Relaxed surfaces of Tb6Ni2Sn (Immm)

Miller indices refer to the conventional cell with roughly a = 9.5 Å, b = 9.8 Å, c = 10.0 Å. A slab's termination, or an adsorbate's site, needn't be the most stable one. Unless it was free, the lattice is the bulk crystal's, which may come from another functional.

A (110) slab (16 Ni, 8 Sn and 48 Tb atoms), relaxed in r2SCAN:
72
Lattice="10.1231 0 0 0 13.4937 0 0 0 28.8552" pbc="T T F"
Sn 5.062 9.639 7.809
Sn 0 10.806 8.089
Tb 5.062 6.711 8.619
Tb 0 0.354 8.73
Tb 3.09 11.787 8.866
Tb 7.033 11.787 8.866
Tb 1.925 4.98 9.269
Tb 8.198 4.98 9.269
Tb 1.785 8.495 9.552
Tb 8.338 8.495 9.552
Tb 3.309 1.746 9.798
Tb 6.814 1.746 9.798
Ni 5.062 13.224 10.286
Ni 0 6.396 10.382
Ni 3.674 6.932 10.886
Ni 6.449 6.932 10.886
Tb 5.062 9.528 10.887
Ni 1.333 0.527 11.125
Ni 8.791 0.527 11.125
Tb 0 2.893 11.126
Tb 0 11.318 11.141
Tb 5.062 4.497 11.258
Ni 0 8.264 11.993
Ni 5.062 1.573 12.128
Tb 3.309 12.634 12.267
Tb 6.815 12.634 12.267
Tb 1.767 5.885 12.455
Tb 8.356 5.885 12.455
Tb 2.279 9.18 12.954
Tb 7.844 9.18 12.954
Tb 2.733 2.459 13.121
Tb 7.39 2.459 13.121
Tb 0 0.315 13.647
Tb 5.062 7.034 13.6
Sn 5.062 10.603 14.31
Sn 0 10.646 14.362
Sn 5.062 3.908 14.493
Sn 0 3.952 14.545
Tb 5.062 0.746 15.209
Tb 0 7.52 15.255
Tb 2.329 12.096 15.734
Tb 7.795 12.096 15.734
Tb 2.782 5.375 15.901
Tb 7.341 5.375 15.901
Tb 3.295 8.669 16.4
Tb 6.828 8.669 16.4
Tb 1.753 1.921 16.588
Tb 8.37 1.921 16.588
Ni 0 12.981 16.727
Ni 5.062 6.29 16.863
Tb 0 10.057 17.597
Ni 3.729 0.534 17.73
Ni 6.394 0.534 17.73
Tb 5.062 3.236 17.714
Tb 5.062 11.662 17.729
Tb 0 5.027 17.968
Ni 1.388 7.622 17.969
Ni 8.736 7.622 17.969
Ni 5.062 8.158 18.473
Ni 0 1.331 18.57
Tb 1.752 12.809 19.057
Tb 8.371 12.809 19.057
Tb 3.276 6.059 19.304
Tb 6.847 6.059 19.304
Tb 3.137 9.574 19.586
Tb 6.987 9.574 19.586
Tb 1.971 2.767 19.989
Tb 8.152 2.767 19.989
Tb 5.062 0.707 20.125
Tb 0 7.843 20.236
Sn 5.062 3.748 20.766
Sn 0 4.915 21.046

A (132) slab (16 Ni, 8 Sn and 48 Tb atoms), relaxed in r2SCAN:
72
Lattice="8.4344 0 0 4.1533 20.7438 0 0 0 25.0717" pbc="T T F"
Tb 7.558 15.803 7.915
Tb 4.436 18.04 8.124
Tb 8.561 1.041 8.224
Tb 7.474 4.567 8.169
Tb 10.497 11.588 8.323
Sn 6.808 20.14 8.257
Ni 4.869 4.077 8.444
Tb 4.114 6.728 8.387
Tb 7.769 8.122 8.634
Tb 5.571 13.073 8.795
Ni 1.307 6.279 8.859
Sn 4.951 9.898 8.896
Ni 8.569 13.324 8.973
Tb 5.172 1.426 9.164
Tb 10.812 15.204 9.173
Tb 9.429 18.619 9.153
Tb 2.308 3.75 9.344
Ni 5.413 15.686 9.435
Tb 2.197 8.768 10.349
Ni 3.632 17.281 10.521
Tb 7.741 10.976 10.595
Ni 3.107 6.017 10.836
Tb 6.484 17.772 10.846
Tb 5.313 4.477 11.01
Tb 7.769 14.562 11.033
Sn 8.208 2.488 11.073
Sn 10.303 12.759 11.145
Tb 11.886 19.923 11.112
Tb 2.62 0.507 11.242
Tb 8.697 5.898 11.218
Tb 5.661 7.962 11.513
Ni 9.039 19.753 11.486
Ni 8.397 8.527 11.742
Tb 4.447 11.306 11.795
Tb 4.44 14.837 11.955
Tb 9.928 17.152 12.231
Tb 5.585 1.317 12.841
Tb 2.638 3.633 13.116
Tb 2.632 7.164 13.276
Ni 7.116 9.942 13.329
Tb 9.852 10.507 13.559
Ni 10.627 19.46 13.585
Tb 4.458 17.963 13.83
Sn 5.209 5.711 13.927
Tb 6.816 12.571 13.853
Tb 7.744 3.908 14.038
Sn 7.304 15.981 13.998
Tb 7.78 19.291 13.96
Tb 10.199 13.993 14.062
Tb 0.594 0.697 14.226
Ni 3.971 12.453 14.235
Tb 7.772 7.494 14.477
Ni 3.447 1.189 14.551
Tb 4.882 9.702 14.723
Ni 1.665 2.784 15.637
Tb 4.77 14.719 15.728
Tb 4.701 3.266 15.898
Tb 10.341 17.044 15.908
Tb 10.237 20.594 15.919
Ni 6.944 5.145 16.099
Sn 2.128 8.572 16.176
Ni 5.771 12.191 16.213
Tb 1.507 5.396 16.277
Tb 7.744 10.347 16.438
Ni 10.644 14.392 16.628
Tb 5.015 6.881 16.748
Tb 2.964 11.741 16.684
Tb 6.951 17.428 16.848
Sn 4.423 19.073 16.814
Tb 2.643 0.429 16.947
Tb 8.039 13.903 16.903
Tb 7.955 2.667 17.156

A (111) slab (16 Ni, 8 Sn and 48 Tb atoms), relaxed in r2SCAN:
72
Lattice="13.4937 0 0 6.3933 12.1603 0 0 0 25.408" pbc="T T F"
Tb 5.537 5.032 7.909
Ni 12.016 9.083 7.965
Tb 13.243 2.702 8.084
Tb 11.306 11.578 8.149
Sn 10.065 2.361 8.161
Ni 6.975 7.183 8.244
Tb 9.369 8.609 8.312
Tb 14.563 10.139 8.285
Tb 17.964 11.809 8.422
Sn 3.67 2.405 8.631
Tb 12.378 6.491 8.563
Tb 15.654 5.32 8.701
Tb 17.731 8.248 8.732
Tb 8.873 5.151 8.783
Tb 7.075 1.969 9.204
Tb 7.965 11.973 9.273
Ni 6.91 9.319 9.367
Ni 14.773 7.621 9.638
Ni 12.851 1.093 10.27
Ni 13.383 11.621 10.279
Tb 12.269 9.232 10.615
Tb 11.601 3.517 10.836
Tb 6.717 6.964 10.848
Tb 9.558 0.591 11.089
Tb 1.534 2.761 11.164
Tb 5.058 3.89 11.291
Sn 16.898 6.484 11.258
Sn 10.35 6.558 11.345
Tb 5.533 10.469 11.341
Tb 4.517 0.433 11.392
Tb 15.66 9.295 11.411
Tb 8.879 9.655 11.672
Ni 7.076 1.536 11.931
Tb 13.827 6.104 11.956
Ni 7.703 12.137 12.002
Tb 8.365 3.884 12.206
Tb 12.582 1.291 13.202
Ni 6.144 5.198 13.406
Ni 13.872 3.638 13.477
Tb 13.513 11.231 13.452
Tb 4.968 7.68 13.736
Tb 2.937 4.742 14.016
Tb 11.681 8.041 13.997
Tb 2.396 1.285 14.117
Tb 8.314 6.866 14.067
Sn 16.991 10.777 14.063
Sn 10.443 10.851 14.15
Tb 5.92 2.414 14.244
Tb 11.39 4.583 14.319
Tb 9.346 1.658 14.572
Tb 7.13 10.371 14.56
Tb 15.072 8.103 14.793
Ni 8.097 4.081 15.138
Ni 13.958 5.715 15.129
Ni 12.568 9.714 15.77
Ni 6.937 8.016 16.041
Tb 5.882 5.362 16.135
Tb 13.873 3.206 16.204
Tb 12.075 0.024 16.625
Tb 9.61 9.088 16.676
Tb 11.687 12.015 16.707
Sn 3.784 2.77 16.777
Tb 14.963 10.844 16.845
Tb 9.376 5.526 16.986
Tb 12.777 7.196 17.122
Tb 17.972 8.726 17.096
Sn 10.883 2.814 17.246
Ni 6.872 10.152 17.164
Tb 7.704 2.473 17.324
Tb 16.035 5.757 17.259
Ni 15.325 8.252 17.443
Tb 1.917 0.142 17.499

A (100) slab (12 Ni, 6 Sn and 36 Tb atoms), relaxed in r2SCAN:
54
Lattice="9.7883 0 0 0 10.1231 0 0 0 28.4784" pbc="T T F"
Tb 3.092 0 8.022
Tb 6.696 0 8.022
Tb 4.894 3.333 7.955
Tb 4.894 6.79 7.955
Sn 0 5.062 9.242
Ni 4.894 1.302 9.513
Ni 4.894 8.822 9.513
Sn 0 0 9.553
Tb 1.918 2.769 9.668
Tb 7.87 2.769 9.668
Ni 3.519 5.062 9.656
Ni 6.269 5.062 9.656
Tb 1.918 7.354 9.668
Tb 7.87 7.354 9.668
Tb 4.894 3.324 11.38
Tb 4.894 6.799 11.38
Tb 3.124 0 11.519
Tb 6.664 0 11.519
Tb 1.714 5.062 12.312
Tb 8.074 5.062 12.312
Tb 0 1.752 12.513
Tb 0 8.371 12.513
Ni 1.536 0 14.239
Sn 4.894 0 14.239
Ni 8.252 0 14.239
Tb 2.907 2.348 14.239
Tb 6.881 2.348 14.239
Ni 0 3.809 14.239
Sn 4.894 5.062 14.239
Ni 0 6.314 14.239
Tb 2.907 7.775 14.239
Tb 6.881 7.775 14.239
Tb 0 1.752 15.965
Tb 0 8.371 15.965
Tb 1.714 5.062 16.166
Tb 8.074 5.062 16.166
Tb 3.124 0 16.96
Tb 6.664 0 16.96
Tb 4.894 3.324 17.098
Tb 4.894 6.799 17.098
Tb 1.918 2.769 18.81
Tb 7.87 2.769 18.81
Ni 3.519 5.062 18.823
Ni 6.269 5.062 18.823
Tb 1.918 7.354 18.81
Tb 7.87 7.354 18.81
Sn 0 0 18.925
Ni 4.894 1.302 18.965
Ni 4.894 8.822 18.965
Sn 0 5.062 19.237
Tb 3.092 0 20.456
Tb 6.696 0 20.456
Tb 4.894 3.333 20.523
Tb 4.894 6.79 20.523

A (101) slab (16 Ni, 8 Sn and 48 Tb atoms), relaxed in r2SCAN:
72
Lattice="8.4344 0 0 2.925 15.9438 0 0 0 29.0678" pbc="T T F"
Sn 8.499 6.033 8.071
Tb 7.993 12.325 8.599
Ni 4.752 2.584 8.763
Ni 10.326 10.746 8.791
Tb 7.667 2.918 9.22
Tb 2.436 4.28 9.285
Tb 5.644 5.563 9.34
Tb 2.58 7.85 9.287
Tb 8.556 15.86 9.299
Tb 2.367 0.826 9.371
Tb 7.801 8.886 9.355
Tb 4.699 10.741 9.359
Tb 2.701 13.534 9.468
Ni 7.093 11.156 10.868
Ni 8.823 13.455 10.888
Sn 8.24 0.305 11.005
Sn 5.286 8.119 11.006
Tb 5.992 13.748 11.032
Ni 1.335 2.6 11.068
Ni 3.576 5.935 11.084
Tb 4.645 2.741 11.212
Tb 8.648 5.89 11.194
Tb 9.99 10.822 11.26
Tb 5.005 10.804 12.734
Tb 8.525 15.573 12.683
Tb 7.763 2.853 12.761
Tb 2.745 7.766 12.805
Tb 2.179 0.658 13.093
Tb 5.697 5.777 13.127
Tb 2.361 4.342 13.203
Tb 7.703 8.65 13.177
Tb 3.007 13.738 13.157
Tb 7.923 12.37 13.531
Ni 8.551 5.91 13.741
Ni 5.759 13.872 13.694
Sn 4.921 2.448 14.504
Sn 2.157 10.537 14.564
Ni 6.962 7.075 15.327
Ni 4.245 15.056 15.373
Tb 7.59 0.615 15.537
Tb 7.81 4.335 15.891
Tb 1.381 7.208 15.941
Tb 4.718 8.643 15.865
Tb 6.997 15.19 15.91
Tb 4.9 12.326 15.975
Tb 2.073 2.181 16.334
Tb 4.333 5.219 16.263
Tb 7.749 10.132 16.307
Tb 9.913 13.356 16.385
Tb 5.523 2.163 17.807
Tb 6.865 7.095 17.874
Tb 2.434 10.244 17.856
Ni 3.502 7.049 17.984
Ni 5.743 10.384 17.999
Tb 4.011 15.181 18.036
Sn 1.792 4.866 18.061
Sn 7.273 12.68 18.063
Ni 8.42 1.828 18.2
Ni 9.615 15.473 18.18
Tb 7.303 15.394 19.599
Tb 2.379 2.243 19.709
Tb 7.712 4.099 19.713
Tb 1.434 7.422 19.728
Tb 4.711 12.159 19.696
Tb 4.498 5.135 19.781
Tb 4.642 8.705 19.783
Tb 7.846 10.067 19.848
Tb 9.882 13.068 19.769
Ni 5.186 2.239 20.277
Ni 2.326 10.401 20.305
Tb 7.52 0.66 20.469
Sn 7.014 6.952 20.997

A (112) slab (12 Ni, 6 Sn and 36 Tb atoms), relaxed in r2SCAN with the first 23 atoms held:
54
Lattice="8.4344 0 0 0.5656 13.4818 0 0 0 27.1799" pbc="T T F"
Ni 0.077 0.351 11.392
Tb 2.643 2.338 11.396
Tb 2.67 9.089 11.737
Tb 1.639 5.817 11.759
Ni 7.222 6.135 11.815
Tb 7.734 2.98 12.298
Tb 8.345 11.266 12.496
Ni 0.422 8.112 12.98
Tb 6.005 8.43 13.035
Tb 4.974 5.157 13.057
Ni 7.002 0.414 13.402
Tb 5.001 11.909 13.398
Tb 1.397 0.267 13.958
Tb 4.801 1.728 14.262
Sn 2.162 3.816 14.421
Sn 2.445 10.557 14.421
Tb 7.957 5.905 14.58
Tb 2.926 7.366 14.883
Ni 5.756 7.219 15.439
Tb 8.322 9.206 15.443
Tb 7.784 2.476 15.784
Tb 7.319 12.685 15.806
Ni 4.467 13.003 15.861
Tb 5.886 2.241 7.79
Tb 4.401 12.822 7.849
Ni 1.995 12.138 8.048
Tb 2.582 9.535 8.346
Tb 2.803 4.439 8.521
Tb 0.776 1.349 8.782
Tb 8.095 11.79 9.026
Ni 3.674 1.724 9.056
Tb 7.875 4.93 9.374
Ni 2.061 7.161 9.518
Tb 4.748 6.944 10.04
Tb 8.11 8.357 10.269
Sn 5.401 10.469 10.323
Sn 5.202 3.702 10.357
Tb 2.738 12.455 10.694
Tb 5.702 0.525 10.817
Tb 4.981 9.85 16.315
Tb 5.046 4.712 16.45
Tb 2.694 1.79 16.91
Ni 5.583 1.334 17.149
Tb 2.165 12.041 17.201
Ni 4.024 7.059 17.328
Tb 1.829 5.203 17.529
Tb 6.86 7.321 18.007
Tb 2.218 8.661 18.242
Sn 7.869 10.536 18.253
Sn 7.548 4.234 18.549
Tb 5.348 12.616 18.545
Tb 8.038 1.06 18.783
Ni 2.479 0.494 19.067
Tb 4.86 2.744 19.23

A (411) slab (20 Ni, 10 Sn and 60 Tb atoms), relaxed in r2SCAN with the first 37 atoms held:
90
Lattice="14.0815 0 0 6.5672 14.82 0 0 0 28.3356" pbc="T T F"
Sn 6.567 10.454 11.963
Tb 1.031 1.708 12.1
Tb 17.28 10.894 12.108
Tb 16.017 5.308 12.271
Ni 14.587 11.416 12.28
Ni 10.873 12.965 12.791
Tb 12.577 4.036 12.868
Tb 20.073 13.637 13.013
Tb 8.976 5.047 13.063
Tb 4.395 7.724 13.068
Sn 17.01 13.795 13.065
Tb 13.947 13.954 13.118
Tb 14.876 8.734 13.262
Ni 9.065 14.625 13.339
Ni 12.865 1.355 13.85
Tb 11.436 7.462 13.86
Tb 10.173 1.877 14.023
Tb 12.34 11.063 14.03
Sn 6.804 2.316 14.168
Tb 3.435 2.756 14.313
Tb 7.835 8.39 14.305
Ni 14.824 3.278 14.485
Tb 8.74 11.991 14.476
Ni 11.11 4.828 14.996
Tb 5.299 10.718 15.074
Tb 6.228 5.499 15.218
Sn 3.165 5.658 15.27
Tb 14.184 5.816 15.323
Tb 15.78 11.729 15.268
Tb 11.199 14.406 15.273
Tb 1.031 0.597 15.467
Ni 9.302 6.488 15.544
Ni 5.588 8.037 16.055
Tb 18.24 14.145 16.065
Tb 12.577 2.925 16.235
Tb 16.977 8.559 16.228
Sn 13.608 8.999 16.373
Tb 8.073 3.13 7.908
Tb 5.481 5.337 8.568
Tb 6.342 0.371 8.887
Tb 16.016 6.197 8.994
Ni 9.508 1.297 9.156
Tb 3.22 2.887 9.58
Ni 5.981 2.851 9.556
Tb 4.227 8.909 9.681
Tb 10.784 4.004 9.822
Sn 14.013 3.929 9.916
Tb 14.785 10.008 9.893
Ni 7.961 4.77 10.082
Tb 15.716 13.479 10.133
Ni 4.189 6.398 10.521
Sn 10.038 6.818 10.587
Tb 12.305 12.23 10.695
Tb 13.119 7.081 10.812
Tb 11.789 0.992 10.923
Tb 7.09 7.304 10.977
Ni 16.19 8.016 10.982
Tb 8.763 13.25 11.032
Tb 8.172 2.071 11.15
Tb 9.963 9.786 11.712
Tb 4.667 0.761 11.832
Tb 5.502 4.333 11.808
Ni 12.732 9.611 11.785
Tb 8.135 0.27 16.542
Tb 8.968 3.867 16.58
Ni 7.387 9.735 16.596
Tb 10.105 9.692 16.651
Tb 5.361 2.513 17.2
Tb 11.628 6.407 17.281
Tb 13.058 12.126 17.339
Tb 1.796 3.68 17.419
Ni 18.048 11.338 17.359
Tb 7.041 12.285 17.537
Tb 7.966 7.047 17.751
Sn 10.112 12.66 17.777
Ni 15.954 12.976 17.804
Tb 4.477 5.892 18.209
Ni 12.086 14.587 18.196
Sn 13.575 0.646 18.412
Tb 2.647 0.63 18.49
Tb 5.383 9.337 18.489
Tb 15.905 10.478 18.664
Ni 7.376 1.468 18.807
Tb 10.345 1.694 18.918
Ni 3.987 3.197 19.192
Sn 10.138 4.807 19.343
Tb 18.219 13.171 19.336
Tb 7.229 3.987 19.662
Tb 14.698 13.963 19.803
Tb 5.314 1.214 20.423

A (114) slab (20 Ni, 10 Sn and 60 Tb atoms), relaxed in r2SCAN:
90
Lattice="13.4937 0 0 6.0398 14.3944 0 0 0 27.1102" pbc="T T F"
Tb 3.753 7.804 7.936
Tb 8.054 2.511 8.172
Ni 14.556 6.901 8.269
Sn 3.113 4.82 8.416
Tb 14.691 13.278 8.493
Tb 7.914 13.415 8.454
Tb 6.215 5.535 8.706
Tb 5.459 0.19 8.884
Ni 6.188 8.454 8.918
Tb 14.496 9.717 8.91
Sn 10.075 4.814 9.046
Tb 13.527 4.177 9.071
Tb 11.123 11.033 9.096
Ni 13.848 1.014 9.181
Tb 17.953 10.963 9.36
Tb 12.04 7.395 9.623
Ni 5.835 2.807 9.688
Tb 2.695 2.076 9.94
Tb 10.918 1.595 10.039
Ni 7.949 0.799 10.173
Tb 7.662 10.472 10.33
Tb 15.301 6.841 10.616
Tb 8.544 7.166 10.788
Ni 12.905 9.588 10.948
Ni 13.504 2.251 11.094
Sn 16.285 12.966 11.058
Tb 5.173 8.052 11.202
Sn 9.641 13.07 11.224
Tb 5.958 13.675 11.163
Tb 7.984 3.625 11.303
Tb 4.573 4.481 11.431
Tb 13.104 12.333 11.471
Tb 11.461 4.592 11.908
Ni 5.4 10.829 11.97
Tb 5.605 1.288 12.124
Tb 10.523 9.739 12.341
Tb 15.656 9.992 12.252
Ni 7.489 8.955 12.636
Tb 14.688 4.107 12.701
Tb 8.882 0.702 12.842
Tb 2.221 0.956 13.279
Tb 13.082 7.481 13.252
Ni 13.048 10.341 13.425
Tb 12.27 1.733 13.52
Sn 3.197 6.713 13.555
Sn 9.944 6.713 13.555
Tb 7.617 11.693 13.59
Ni 6.839 3.086 13.685
Tb 17.666 12.471 13.831
Tb 6.805 5.945 13.858
Tb 11.005 12.725 14.268
Tb 5.199 9.319 14.409
Ni 12.398 4.472 14.474
Tb 9.364 3.687 14.769
Tb 4.231 3.434 14.858
Tb 14.282 12.139 14.986
Ni 14.487 2.598 15.141
Tb 8.426 8.835 15.202
Tb 6.783 1.093 15.64
Tb 15.314 8.946 15.679
Tb 11.903 9.802 15.807
Sn 10.246 0.357 15.886
Tb 14.714 5.374 15.909
Tb 6.475 14.146 15.947
Ni 6.383 11.176 16.016
Sn 3.602 0.461 16.052
Ni 6.982 3.839 16.162
Tb 11.343 6.26 16.322
Tb 4.586 6.586 16.494
Tb 12.225 2.954 16.78
Ni 11.938 12.628 16.937
Tb 8.969 11.831 17.071
Tb 17.192 11.351 17.17
Ni 14.052 10.62 17.423
Tb 7.847 6.031 17.487
Tb 1.934 2.463 17.75
Ni 6.039 12.412 17.929
Tb 8.764 2.394 18.014
Tb 6.36 9.25 18.039
Sn 9.812 8.613 18.065
Tb 5.391 3.709 18.2
Ni 13.699 4.973 18.192
Tb 14.428 13.237 18.226
Tb 13.672 7.892 18.405
Tb 5.196 0.148 18.617
Tb 11.973 0.012 18.656
Sn 16.774 8.606 18.694
Ni 5.331 6.525 18.842
Tb 11.833 10.915 18.939
Tb 2.641 5.623 19.174

A (211) slab (12 Ni, 6 Sn and 36 Tb atoms), relaxed in r2SCAN with the first 23 atoms held:
54
Lattice="8.4344 0 0 0.3953 14.0759 0 0 0 27.4418" pbc="T T F"
Tb 1.876 0.979 11.566
Tb 5.254 13.363 11.691
Sn 5.029 10.306 11.783
Tb 4.804 7.248 11.875
Tb 7.787 5.557 12
Ni 4.077 2.385 12.264
Tb 6.907 1.979 12.672
Tb 8.589 12.577 12.917
Ni 3.007 12.786 13.163
Tb 7.563 9.004 13.368
Tb 2.472 10.108 13.466
Sn 1.991 6.751 13.721
Tb 1.511 3.394 13.976
Tb 4.854 4.497 14.073
Ni 0.976 0.715 14.279
Tb 3.828 0.924 14.525
Tb 5.511 11.522 14.769
Ni 8.341 11.117 15.177
Tb 4.631 7.945 15.442
Tb 7.614 6.253 15.567
Sn 7.388 3.196 15.659
Tb 7.163 0.138 15.751
Tb 2.107 12.523 15.876
Tb 7.862 8.025 7.795
Tb 2.306 6.052 8.1
Ni 1.524 9.559 8.677
Tb 4.399 8.919 8.941
Tb 5.765 5.622 9.024
Ni 8.539 5.96 9.39
Tb 8.366 3.222 9.587
Tb 4.886 2 9.69
Tb 7.571 10.777 9.958
Sn 7.957 14.058 10.036
Ni 6.821 8.057 10.266
Tb 2.468 11.697 10.254
Tb 1.377 8.091 10.696
Tb 2.842 4.565 11.077
Ni 5.705 4.108 11.153
Ni 6.779 9.313 16.218
Tb 1.163 8.938 16.426
Tb 2.702 5.369 16.753
Ni 5.718 5.335 17.134
Tb 1.567 1.795 17.174
Sn 4.814 13.523 17.402
Tb 4.914 2.67 17.511
Tb 7.393 11.626 17.745
Ni 4.223 7.365 18.033
Tb 4.005 10.175 18.052
Tb 8.15 4.536 18.483
Tb 6.929 7.943 18.476
Ni 2.602 3.939 18.788
Sn 1.126 10.221 19.31
Tb 2.024 7.359 19.469
Tb 4.837 5.387 19.659

A (101) slab (8 Ni, 4 Sn and 24 Tb atoms), relaxed in r2SCAN with the first 13 atoms held:
36
Lattice="8.4344 0 0 2.7547 7.9719 0 0 0 28.2177" pbc="T T F"
Tb 5.397 0.303 12.679
Tb 2.049 5.002 12.679
Tb 8.436 2.173 13.13
Tb 4.809 7.263 13.13
Tb 5.032 3.585 13.611
Ni 2.831 2.017 13.684
Sn 7.671 5.465 14.534
Ni 1.322 0.942 15.384
Tb 10.311 7.346 15.457
Tb 4.152 0.786 15.938
Tb 2.099 3.668 15.938
Tb 7.19 2.656 16.389
Tb 4.859 5.929 16.389
Sn 2.76 1.966 7.979
Ni 7.43 5.294 8.819
Tb 5.157 3.674 9.053
Tb 5.395 0.1 9.153
Tb 1.856 5.067 9.153
Tb 8.392 2.339 9.406
Tb 4.952 7.168 9.406
Ni 6.294 2.08 11.016
Ni 4.022 5.269 11.016
Sn 10.755 7.663 11.004
Tb 3.057 2.178 11.109
Tb 7.2 5.13 11.266
Tb 8.188 5.834 17.834
Tb 1.12 0.798 17.983
Sn 4.515 3.217 17.977
Ni 6.313 0.854 18.095
Ni 2.869 5.688 18.095
Tb 4.243 0.604 19.665
Tb 1.957 3.813 19.665
Tb 7.075 2.928 19.797
Tb 5.078 5.731 19.797
Tb 10.205 7.271 20.079
Ni 7.946 5.661 20.304

A (310) slab (16 Ni, 8 Sn and 48 Tb atoms), relaxed in r2SCAN with the first 28 atoms held:
72
Lattice="10.1231 0 0 -5.0616 15.3994 0 0 0 28.9354" pbc="T T F"
Tb -2.744 9.847 12.122
Tb 2.744 9.847 12.122
Tb 0 4.378 12.39
Ni 5.062 11.255 12.567
Ni -1.257 12.598 12.992
Ni 1.257 12.598 12.992
Ni 5.062 13.942 13.417
Tb 5.062 5.419 13.594
Tb -2.744 15.349 13.862
Tb 2.744 15.349 13.862
Tb -1.764 7.066 14.253
Tb 1.764 7.066 14.253
Tb 0 10.337 14.275
Sn 0 1.865 14.468
Sn 5.062 1.865 14.468
Tb 5.062 8.793 14.661
Tb -3.298 12.064 14.682
Tb 3.298 12.064 14.682
Tb 2.318 3.781 15.074
Tb 7.805 3.781 15.074
Tb 0 13.71 15.342
Ni 0 5.188 15.519
Ni 3.804 6.531 15.944
Ni 6.319 6.531 15.944
Ni 0 7.875 16.369
Tb 5.062 14.752 16.546
Tb -2.318 9.282 16.814
Tb 2.318 9.282 16.814
Tb 0 2.211 8.149
Tb 3.313 3.978 8.365
Tb 6.81 3.978 8.365
Sn 0 13.542 8.843
Tb 0 5.653 9.023
Tb 3.209 0.577 9.062
Tb 6.914 0.577 9.062
Ni 5.062 2.411 9.635
Ni 1.34 3.606 9.995
Ni 8.783 3.606 9.995
Ni 5.062 4.813 10.564
Tb 0 11.322 10.841
Tb 2.723 6.107 10.998
Tb 7.4 6.107 10.998
Tb -3.229 13.211 11.231
Tb 3.229 13.211 11.231
Tb 0 1.025 11.321
Sn 5.062 7.951 11.444
Sn 0 8 11.469
Tb 3.302 2.757 11.716
Tb 6.821 2.757 11.716
Tb 0 14.809 11.772
Tb 5.062 4.225 17.12
Tb 3.302 1.036 17.232
Tb 6.821 1.036 17.232
Sn 0 11.11 17.481
Sn 5.062 11.121 17.488
Tb 0 2.671 17.604
Tb -1.716 5.917 17.674
Tb 1.716 5.917 17.674
Tb -2.25 13.096 17.982
Tb 2.25 13.096 17.982
Tb 5.062 7.488 18.121
Ni 0 14.584 18.44
Ni 1.33 0.11 18.916
Ni 8.793 0.11 18.916
Ni 5.062 1.781 19.241
Tb 2.976 3.441 19.782
Tb 7.147 3.441 19.782
Tb 5.062 13.472 19.871
Sn 0 4.596 20.112
Tb 3.347 0.073 20.52
Tb 6.776 0.073 20.52
Tb 0 1.586 20.822

A (110) slab (8 Ni, 4 Sn and 24 Tb atoms), relaxed in r2SCAN with the first 13 atoms held:
36
Lattice="8.4344 0 0 -2.3594 8.0977 0 0 0 28.0859" pbc="T T F"
Ni 1.937 4.874 12.029
Tb 2.672 2.118 12.345
Tb 4.789 4.939 12.345
Tb -0.31 3.663 13.045
Tb 2.471 7.371 13.045
Tb 8.174 0.195 13.658
Sn 5.312 2.343 14.428
Sn -0.085 6.391 14.428
Tb 2.449 4.49 15.197
Tb 2.499 1.022 15.81
Tb 5.793 5.412 15.81
Tb -0.483 2.567 16.51
Tb 3.475 7.844 16.51
Sn 6.119 1.737 7.808
Sn -0.07 6.38 8.123
Tb 8.363 0.053 8.835
Tb 3.3 1.41 8.907
Tb 5.644 4.535 8.907
Tb 0.59 3.657 9.648
Tb 2.729 6.508 9.648
Ni 3.353 3.812 10.31
Tb 6.11 1.743 10.996
Ni 0.419 1.349 11.198
Tb -0.545 6.737 11.22
Ni 4.897 7.318 11.198
Ni -2.006 7.832 16.862
Tb 0.411 6.019 17.679
Tb 4.447 2.992 17.862
Ni 1.609 3.455 17.972
Ni 3.208 5.586 17.972
Ni 7.196 0.929 18.583
Tb 1.526 1.053 19.112
Tb 5.491 6.338 19.112
Tb 4.965 0.096 19.713
Tb 7.372 3.304 19.713
Tb 2.444 4.494 20.223
